Relaxed structures: P42/mnm TaO2(110) on P63/mmc Na3Sb(0001)

5 cells of TaO2(110) on 4 of Na3Sb(0001), with [1-1-2] along [1-100]; the film is strained by +1.6% and −4.2% in the plane and +0.8% along its normal. The learned potential PET-MAD placed the film on the substrate, for up to three pairs of terminations. DFT then relaxed up to 6 Å on each side of the interface, with the rest of the substrate held and the rest of the film rigid, and the same atoms of each slab alone.

The interface (60 Na, 80 O, 20 Sb and 40 Ta atoms), relaxed in r2SCAN+rVV10:
200
Lattice="0 9.1766 0 -10.5962 0 0 0 0 50.4" pbc="T T F"
Na -10.588 3.063 6.77
Na -5.29 3.063 6.77
Na -7.939 7.651 6.77
Na -2.641 7.651 6.77
Sb -7.945 1.532 8.165
Sb -2.647 1.532 8.165
Sb -10.594 6.12 8.165
Sb -5.296 6.12 8.165
Na -10.592 0.002 8.325
Na -5.294 0.002 8.325
Na -7.943 4.59 8.325
Na -2.645 4.59 8.325
Na -5.298 3.057 9.833
Na 0 3.057 9.833
Na -7.947 7.646 9.833
Na -2.649 7.646 9.833
Na -7.947 1.529 11.354
Na -2.649 1.529 11.354
Na -5.298 6.118 11.354
Na 0 6.118 11.354
Na -5.298 0 12.921
Na 0 0 12.921
Sb -5.298 3.059 12.921
Sb 0 3.059 12.921
Na -7.947 4.588 12.921
Na -2.649 4.588 12.921
Sb -7.947 7.647 12.921
Sb -2.649 7.647 12.921
Na -7.947 1.529 14.489
Na -2.649 1.529 14.489
Na -5.298 6.118 14.489
Na 0 6.118 14.489
Na -5.298 3.059 16.068
Na 0 3.059 16.068
Na -7.947 7.647 16.068
Na -2.649 7.647 16.068
Na -5.298 0 17.635
Na 0 0 17.635
Sb -7.947 1.529 17.635
Sb -2.649 1.529 17.635
Na -7.947 4.588 17.635
Na -2.649 4.588 17.635
Sb -5.298 6.118 17.635
Sb 0 6.118 17.635
Na -5.298 3.059 19.202
Na 0 3.059 19.202
Na -7.947 7.647 19.202
Na -2.649 7.647 19.202
Na -7.947 1.529 20.781
Na -2.649 1.529 20.781
Na -5.298 6.118 20.781
Na 0 6.118 20.781
Na -5.298 0 22.349
Na 0 0 22.349
Sb -5.298 3.059 22.349
Sb 0 3.059 22.349
Na -7.947 4.588 22.349
Na -2.649 4.588 22.349
Sb -7.947 7.647 22.349
Sb -2.649 7.647 22.349
Na -7.897 1.451 23.831
Na -2.648 1.583 23.823
Na -5.184 6.069 23.925
Na -0.157 6.335 23.967
Na -0.129 3.407 25.465
Na -7.885 6.868 25.459
Na -2.975 7.907 25.562
Na -5.157 3.186 25.789
Sb -2.53 1.636 26.819
Na -10.428 0.089 26.946
Na -2.631 4.855 27.012
Sb -10.483 6.188 27.084
Sb -5.327 6.18 27.079
Na -7.824 4.685 28.4
Na -5.091 9.17 28.458
Sb -8.146 1.551 28.67
Na -0.294 3.1 28.712
Na -7.839 7.668 28.676
Na -2.184 8.082 28.68
Na -3.711 2.682 29.387
O -5.832 8.201 30.395
O -3.597 0.699 30.532
O -1.694 2.614 30.541
O -7.941 6.26 30.468
O -3.237 7.093 30.53
O -1.025 8.879 30.55
O -10.183 4.416 30.578
O -4.204 3.699 31.338
Ta -8.199 1.556 31.376
O -6.16 1.594 31.661
O -7.841 3.661 31.667
Ta -9.017 5.397 31.73
O -5.905 5.43 31.726
Ta -2.133 1.032 31.797
O -10.126 1.921 31.832
Ta -0.85 3.67 31.829
O -1.946 5.248 31.828
Ta -3.953 5.739 31.793
O -10.241 6.919 31.773
Ta -6.683 7.269 31.751
Ta -1.683 7.377 31.837
Ta -4.282 8.536 31.816
O -8.078 8.759 31.806
Ta -10.143 9 31.902
Ta -5.916 3.386 32.033
O -3.594 0.728 33.177
O -1.685 2.534 33.224
O -10.114 4.425 33.237
O -7.964 6.244 33.227
O -5.795 8.23 33.273
O -8.001 1.691 33.711
O -3.821 5.403 33.735
O -5.805 3.498 33.889
O -1.545 7.15 33.851
O -10.052 8.921 33.871
Ta -3.703 0.766 35.234
Ta -8.017 6.232 35.243
O -1.658 0.498 35.315
Ta -8.966 0.792 35.259
O -5.7 1.076 35.287
O -10.26 2.332 35.275
Ta -7.022 2.497 35.279
Ta -1.691 2.506 35.274
O -3.646 2.889 35.276
O -7.944 4.232 35.279
Ta -9.987 4.435 35.258
Ta -4.771 4.532 35.348
O -1.462 4.562 35.258
O -5.963 6.154 35.28
Ta -2.656 6.165 35.274
O -3.774 7.826 35.31
Ta -0.572 8.063 35.342
Ta -5.725 8.218 35.257
O -7.783 8.311 35.288
O -10.01 6.467 35.36
O -7.959 1.66 36.814
O -5.84 3.496 36.814
O -3.721 5.331 36.814
O -1.602 7.166 36.814
O -10.079 9.002 36.814
O -3.721 0.745 37.291
O -1.602 2.581 37.291
O -10.079 4.416 37.291
O -7.96 6.251 37.291
O -5.841 8.086 37.291
Ta -7.96 1.662 38.841
Ta -2.662 1.663 38.757
Ta -5.841 3.498 38.841
Ta -0.543 3.498 38.757
Ta -9.02 5.333 38.757
Ta -3.722 5.333 38.841
Ta -6.901 7.169 38.757
Ta -1.603 7.168 38.841
Ta -10.08 9.004 38.841
Ta -4.781 9.004 38.757
O -1.511 0.057 38.92
O -5.935 1.432 38.908
O -9.988 1.893 38.92
O -3.816 3.267 38.908
O -7.868 3.728 38.92
O -1.697 5.102 38.908
O -5.749 5.563 38.92
O -10.174 6.938 38.908
O -3.63 7.399 38.92
O -8.055 8.773 38.908
O -3.727 0.752 40.318
O -1.608 2.587 40.318
O -10.085 4.422 40.318
O -7.965 6.258 40.318
O -5.846 8.093 40.318
O -7.948 1.648 40.999
O -5.829 3.483 40.999
O -3.709 5.319 40.999
O -1.59 7.154 40.999
O -10.067 8.989 40.999
Ta -3.711 0.731 42.161
Ta -1.592 2.566 42.161
Ta -10.069 4.402 42.161
Ta -7.949 6.237 42.161
Ta -5.83 8.072 42.161
Ta -9.005 0.722 42.505
Ta -6.886 2.558 42.505
Ta -4.767 4.393 42.505
Ta -2.647 6.228 42.505
Ta -0.528 8.063 42.505
O -1.763 0.556 42.625
O -10.24 2.391 42.625
O -8.121 4.226 42.625
O -6.002 6.062 42.625
O -3.883 7.897 42.625
O -5.657 0.898 42.654
O -3.538 2.733 42.654
O -1.419 4.568 42.654
O -9.896 6.404 42.654
O -7.776 8.239 42.654
O -7.96 1.659 43.786
O -5.841 3.494 43.786
O -3.721 5.329 43.786
O -1.602 7.165 43.786
O -10.079 9 43.786

The strained slab of P42/mnm TaO2(110) alone (80 O and 40 Ta atoms), relaxed in r2SCAN+rVV10:
120
Lattice="0 9.1766 0 -10.5962 0 0 0 0 26.88" pbc="T T F"
O -8.043 6.214 6.746
O -3.701 0.697 6.824
O -10.305 4.41 6.768
O -5.818 8.014 6.821
O -1.658 2.762 6.865
O -2.148 5.547 6.873
O -9.741 1.59 7.296
O -10.203 7.23 7.717
O -4.07 3.242 7.836
O -1.391 0.041 8.034
Ta -2.549 1.657 7.982
O -7.951 3.75 8.008
Ta -9.343 5.359 7.959
O -5.753 5.42 8.034
Ta -6.964 7.044 7.977
O -8.057 8.783 8.021
O -6.006 1.398 8.053
Ta -1.566 6.98 8.109
O -3.546 7.358 8.086
Ta -4.761 8.945 8.083
Ta -8.008 1.677 8.245
Ta -1.17 4.184 8.204
Ta -3.638 5.276 8.19
Ta -10.007 9.137 8.249
Ta -5.974 3.445 8.31
O -3.733 0.766 9.526
O -1.724 2.687 9.541
O -8.08 6.311 9.478
O -5.871 8.024 9.517
O -10.206 4.42 9.567
O -8.128 1.765 10.101
O -3.766 5.304 10.129
O -1.608 7.194 10.069
O -10.147 9.114 10.147
O -5.856 3.503 10.16
O -5.778 0.924 11.539
Ta -8.031 6.294 11.548
O -1.672 0.596 11.587
Ta -3.701 0.821 11.592
O -10.279 2.485 11.645
Ta -1.746 2.601 11.606
O -3.774 2.826 11.621
O -8.089 4.178 11.566
Ta -10.064 4.534 11.589
O -1.51 4.694 11.639
O -6.017 6.008 11.589
Ta -2.707 6.321 11.62
O -10.045 6.567 11.609
O -3.963 7.898 11.595
Ta -5.999 8.04 11.581
Ta -0.681 8.083 11.648
O -7.954 8.421 11.569
Ta -9.093 0.881 11.687
Ta -6.964 2.537 11.671
Ta -4.79 4.501 11.694
O -8.022 1.706 13.158
O -5.902 3.542 13.158
O -3.783 5.377 13.158
O -1.664 7.213 13.158
O -10.141 9.048 13.158
O -3.784 0.791 13.635
O -1.664 2.627 13.635
O -10.141 4.462 13.635
O -8.022 6.297 13.635
O -5.903 8.133 13.635
Ta -2.724 1.709 15.101
Ta -0.605 3.544 15.101
Ta -9.082 5.38 15.101
Ta -6.963 7.215 15.101
Ta -4.844 9.05 15.101
Ta -8.023 1.708 15.185
Ta -5.904 3.544 15.185
Ta -3.784 5.379 15.185
Ta -1.665 7.214 15.185
Ta -10.142 9.05 15.185
O -1.573 0.103 15.264
O -5.998 1.478 15.252
O -10.05 1.939 15.264
O -3.878 3.313 15.252
O -7.931 3.774 15.264
O -1.759 5.149 15.252
O -5.811 5.609 15.264
O -10.236 6.984 15.252
O -3.692 7.445 15.264
O -8.117 8.819 15.252
O -3.789 0.798 16.662
O -1.67 2.633 16.662
O -10.147 4.468 16.662
O -8.028 6.304 16.662
O -5.909 8.139 16.662
O -8.01 1.694 17.343
O -5.891 3.53 17.343
O -3.772 5.365 17.343
O -1.652 7.2 17.343
O -10.129 9.036 17.343
Ta -3.773 0.777 18.505
Ta -1.654 2.612 18.505
Ta -10.131 4.448 18.505
Ta -8.012 6.283 18.505
Ta -5.893 8.118 18.505
Ta -9.068 0.768 18.849
Ta -6.948 2.604 18.849
Ta -4.829 4.439 18.849
Ta -2.71 6.274 18.849
Ta -0.591 8.11 18.849
O -1.826 0.602 18.969
O -5.719 0.944 18.997
O -10.303 2.437 18.969
O -3.6 2.779 18.997
O -8.183 4.272 18.969
O -1.481 4.615 18.997
O -6.064 6.108 18.969
O -9.958 6.45 18.997
O -3.945 7.943 18.969
O -7.839 8.285 18.997
O -8.022 1.705 20.13
O -5.903 3.54 20.13
O -3.784 5.376 20.13
O -1.665 7.211 20.13
O -10.142 9.046 20.13
